Relaxed surfaces of Ti8FeCu3 (P4/mmm)

Miller indices refer to the conventional cell with roughly a = 2.9 Å, c = 20.9 Å. A slab's termination, or an adsorbate's site, needn't be the most stable one. Unless it was free, the lattice is the bulk crystal's, which may come from another functional.

A (106) slab (12 Cu, 4 Fe and 32 Ti atoms), relaxed in RPBE:
48
Lattice="2.9774 0 0 0 27.6794 0 0 0 21.8696" pbc="T T F"
Ti 1.489 0.051 7.295
Ti 0 2.634 7.434
Cu 1.489 4.952 7.537
Ti 0 7.296 7.512
Cu 1.489 19.071 7.542
Ti 1.489 9.679 7.555
Ti 1.489 14.315 7.615
Ti 0 21.436 7.572
Cu 0 11.988 7.657
Ti 1.489 23.913 7.736
Ti 0 16.696 7.785
Fe 0 25.914 7.916
Ti 0 0.739 9.585
Cu 1.489 3.038 9.649
Ti 0 5.325 9.697
Ti 0 19.338 9.673
Ti 1.489 7.733 9.829
Cu 0 10.01 9.756
Ti 1.489 12.338 9.827
Fe 0 23.87 9.824
Ti 1.489 26.037 9.825
Ti 0 14.761 9.94
Ti 1.489 21.791 9.898
Cu 1.489 17.102 10.065
Cu 1.489 0.969 11.805
Ti 0 3.31 11.93
Ti 1.489 5.733 12.042
Ti 1.489 10.338 12.04
Ti 1.489 19.714 12.045
Fe 0 21.881 12.046
Ti 1.489 23.96 11.971
Cu 0 8.062 12.114
Ti 0 12.746 12.172
Cu 1.489 15.033 12.221
Ti 0 26.413 12.197
Ti 0 17.332 12.285
Fe 0 19.837 13.953
Ti 0 1.375 14.085
Ti 1.489 21.838 14.133
Cu 0 6.083 14.212
Ti 1.489 3.756 14.255
Ti 1.489 8.392 14.314
Cu 1.489 13.119 14.333
Ti 0 24.315 14.298
Cu 1.489 26.679 14.328
Ti 0 10.775 14.358
Ti 0 15.437 14.435
Ti 1.489 18.02 14.574

A (106) slab with H added as an adsorbate (24 Cu, 8 Fe, 1 H and 64 Ti atoms), relaxed in RPBE with the first 48 atoms held:
97
Lattice="5.9548 0 0 0 27.6794 0 0 0 21.8696" pbc="T T F"
Ti 1.489 0.051 6.045
Ti 4.466 0.051 6.045
Ti 0 2.634 6.184
Ti 2.977 2.634 6.184
Cu 1.489 4.952 6.287
Cu 4.466 4.952 6.287
Ti 0 7.296 6.262
Ti 2.977 7.296 6.262
Ti 1.489 9.679 6.305
Ti 4.466 9.679 6.305
Cu 1.489 19.071 6.292
Cu 4.466 19.071 6.292
Ti 0 21.436 6.322
Ti 2.977 21.436 6.322
Cu 0 11.988 6.407
Cu 2.977 11.988 6.407
Ti 1.489 14.315 6.365
Ti 4.466 14.315 6.365
Ti 0 16.696 6.535
Ti 2.977 16.696 6.535
Ti 1.489 23.913 6.486
Ti 4.466 23.913 6.486
Fe 0 25.914 6.666
Fe 2.977 25.914 6.666
Ti 0 0.739 8.335
Ti 2.977 0.739 8.335
Cu 1.489 3.038 8.399
Cu 4.466 3.038 8.399
Ti 0 5.325 8.447
Ti 2.977 5.325 8.447
Ti 0 19.338 8.423
Ti 2.977 19.338 8.423
Cu 0 10.01 8.506
Cu 2.977 10.01 8.506
Ti 1.489 7.733 8.579
Ti 4.466 7.733 8.579
Ti 1.489 12.338 8.577
Ti 4.466 12.338 8.577
Ti 1.489 21.791 8.648
Ti 4.466 21.791 8.648
Fe 0 23.87 8.574
Fe 2.977 23.87 8.574
Ti 1.489 26.037 8.575
Ti 4.466 26.037 8.575
Ti 0 14.761 8.69
Ti 2.977 14.761 8.69
Cu 1.489 17.102 8.815
Cu 4.466 17.102 8.815
Cu 1.472 0.956 10.56
Cu 4.482 0.956 10.56
Ti 0 3.309 10.681
Ti 2.977 3.319 10.673
Ti 1.49 23.955 10.721
Ti 4.465 23.955 10.721
Ti 1.492 5.733 10.795
Ti 4.463 5.733 10.795
Ti 1.488 10.339 10.791
Ti 4.466 10.339 10.791
Ti 1.488 19.716 10.794
Ti 4.466 19.716 10.794
Fe 0 21.881 10.795
Fe 2.977 21.88 10.794
Cu 0 8.056 10.867
Cu 2.977 8.058 10.866
Ti 0 12.747 10.918
Ti 2.977 12.747 10.918
Ti 0 26.39 10.938
Ti 2.977 26.403 10.946
Cu 1.488 15.035 10.972
Cu 4.466 15.035 10.972
Ti 0 17.336 11.039
Ti 2.977 17.336 11.039
Fe 0 19.84 12.701
Fe 2.977 19.841 12.701
Ti 2.977 1.39 12.773
Ti 0 1.413 12.889
Ti 1.489 21.84 12.886
Ti 4.466 21.84 12.886
Ti 1.478 3.764 13.02
Ti 4.477 3.764 13.02
Cu 0 6.112 12.96
Cu 2.977 6.071 12.953
Ti 0 24.315 13.047
Ti 2.977 24.325 13.045
Ti 1.494 8.409 13.068
Ti 4.461 8.409 13.068
Ti 0 10.791 13.107
Ti 2.977 10.791 13.108
Cu 1.488 13.135 13.079
Cu 4.467 13.135 13.079
Cu 1.476 26.707 13.065
Cu 4.479 26.707 13.065
Ti 0 15.448 13.191
Ti 2.977 15.447 13.191
Ti 1.489 18.033 13.33
Ti 4.466 18.033 13.33
H 0 2.939 14.079

A (106) slab with H added as an adsorbate (24 Cu, 8 Fe, 1 H and 64 Ti atoms), relaxed in RPBE with the first 48 atoms held:
97
Lattice="5.9548 0 0 0 27.6794 0 0 0 21.8696" pbc="T T F"
Ti 1.489 0.051 6.045
Ti 4.466 0.051 6.045
Ti 0 2.634 6.184
Ti 2.977 2.634 6.184
Cu 1.489 4.952 6.287
Cu 4.466 4.952 6.287
Ti 0 7.296 6.262
Ti 2.977 7.296 6.262
Ti 1.489 9.679 6.305
Ti 4.466 9.679 6.305
Cu 1.489 19.071 6.292
Cu 4.466 19.071 6.292
Ti 0 21.436 6.322
Ti 2.977 21.436 6.322
Cu 0 11.988 6.407
Cu 2.977 11.988 6.407
Ti 1.489 14.315 6.365
Ti 4.466 14.315 6.365
Ti 0 16.696 6.535
Ti 2.977 16.696 6.535
Ti 1.489 23.913 6.486
Ti 4.466 23.913 6.486
Fe 0 25.914 6.666
Fe 2.977 25.914 6.666
Ti 0 0.739 8.335
Ti 2.977 0.739 8.335
Cu 1.489 3.038 8.399
Cu 4.466 3.038 8.399
Ti 0 5.325 8.447
Ti 2.977 5.325 8.447
Ti 0 19.338 8.423
Ti 2.977 19.338 8.423
Cu 0 10.01 8.506
Cu 2.977 10.01 8.506
Ti 1.489 7.733 8.579
Ti 4.466 7.733 8.579
Ti 1.489 12.338 8.577
Ti 4.466 12.338 8.577
Ti 1.489 21.791 8.648
Ti 4.466 21.791 8.648
Fe 0 23.87 8.574
Fe 2.977 23.87 8.574
Ti 1.489 26.037 8.575
Ti 4.466 26.037 8.575
Ti 0 14.761 8.69
Ti 2.977 14.761 8.69
Cu 1.489 17.102 8.815
Cu 4.466 17.102 8.815
Cu 1.489 0.962 10.548
Cu 4.466 0.959 10.561
Ti 0.003 3.31 10.686
Ti 2.974 3.31 10.686
Ti 1.489 23.961 10.723
Ti 4.466 23.956 10.721
Ti 1.489 5.736 10.79
Ti 4.466 5.729 10.795
Ti 1.489 10.335 10.789
Ti 4.466 10.336 10.791
Ti 1.489 19.713 10.793
Ti 4.466 19.713 10.793
Fe 0 21.88 10.795
Fe 2.978 21.88 10.795
Cu 2.981 8.056 10.864
Cu 5.951 8.056 10.864
Ti 0 12.744 10.919
Ti 2.977 12.744 10.919
Ti 2.981 26.41 10.946
Ti 5.951 26.41 10.946
Cu 1.489 15.029 10.972
Cu 4.466 15.029 10.973
Ti 0 17.331 11.037
Ti 2.977 17.331 11.037
Fe 0 19.835 12.701
Fe 2.977 19.835 12.701
Ti 0.015 1.38 12.838
Ti 2.963 1.38 12.838
Ti 1.489 21.838 12.881
Ti 4.466 21.836 12.885
Ti 4.466 3.745 12.999
Ti 1.489 3.765 13.029
Cu 2.982 6.076 12.962
Cu 5.95 6.076 12.962
Ti 2.982 24.313 13.049
Ti 5.95 24.313 13.049
Ti 1.489 8.388 13.061
Ti 4.466 8.398 13.066
Ti 0.002 10.778 13.107
Ti 2.976 10.778 13.107
Cu 1.489 13.125 13.08
Cu 4.466 13.124 13.079
Cu 1.489 26.66 13.079
Cu 4.466 26.721 13.055
Ti 0 15.438 13.188
Ti 2.977 15.438 13.188
Ti 1.489 18.025 13.327
Ti 4.466 18.025 13.326
H 1.489 2.046 13.973
